Relaxed structures: P21/m ZrTe3(001) on Fm-3m Co2FeAl(110)

1 cell of ZrTe3(001) on 1 of Co2FeAl(110), with [010] along [1-10]; the film is strained by +0.5% and −4.6% in the plane and +1.0% along its normal. The learned potential PET-MAD placed the film on the substrate, for up to three pairs of terminations. DFT then relaxed up to 6 Å on each side of the interface, with the rest of the substrate held and the rest of the film rigid, and the same atoms of each slab alone.

The interface (6 Al, 12 Co, 6 Fe, 12 Te and 4 Zr atoms), relaxed in r2SCAN+rVV10:
40
Lattice="3.9907 0 0 0 5.6437 0 0 0 43.2" pbc="T T F"
Al 1.995 0 6.641
Co 0 1.411 6.641
Fe 1.995 2.822 6.641
Co 0 4.233 6.641
Fe 0 0 8.636
Co 1.995 1.411 8.636
Al 0 2.822 8.636
Co 1.995 4.233 8.636
Al 1.995 0 10.631
Co 0 1.411 10.631
Fe 1.995 2.822 10.631
Co 0 4.233 10.631
Co 1.995 1.415 12.623
Al 3.99 2.82 12.627
Co 1.995 4.228 12.621
Fe 3.99 5.641 12.635
Co 3.99 1.417 14.646
Fe 1.994 2.823 14.626
Al 1.994 5.634 14.585
Co 3.99 4.215 14.657
Co 1.994 1.411 16.504
Co 1.993 4.221 16.54
Fe 3.989 0.002 16.611
Al 3.989 2.803 16.78
Te 1.992 0.048 18.569
Te 3.985 2.862 19.738
Zr 1.99 1.609 21.306
Te 1.988 4.466 22.43
Te 3.984 1.66 23.491
Zr 3.984 4.494 24.667
Te 1.992 3.086 26.324
Te 1.983 0.209 26.403
Te 3.977 1.64 29.705
Te 3.988 4.396 29.808
Zr 1.988 2.984 31.454
Te 1.987 0.169 32.665
Te 3.982 2.981 33.667
Zr 3.985 0.163 34.887
Te 1.992 4.391 36.531
Te 1.987 1.533 36.588

The strained slab of P21/m ZrTe3(001) alone (12 Te and 4 Zr atoms), relaxed in r2SCAN+rVV10:
16
Lattice="3.9907 0 0 0 5.6437 0 0 0 30.24" pbc="T T F"
Te 3.975 0.313 6.504
Te 3.977 3.086 6.697
Zr 1.981 1.652 8.335
Te 1.98 4.478 9.537
Te 3.976 1.645 10.533
Zr 3.975 4.471 11.74
Te 1.983 3.063 13.397
Te 1.975 0.187 13.476
Te 3.968 1.618 16.778
Te 3.979 4.373 16.881
Zr 1.979 2.961 18.528
Te 1.979 0.146 19.738
Te 3.973 2.958 20.74
Zr 3.977 0.14 21.96
Te 1.984 4.368 23.604
Te 1.979 1.51 23.661
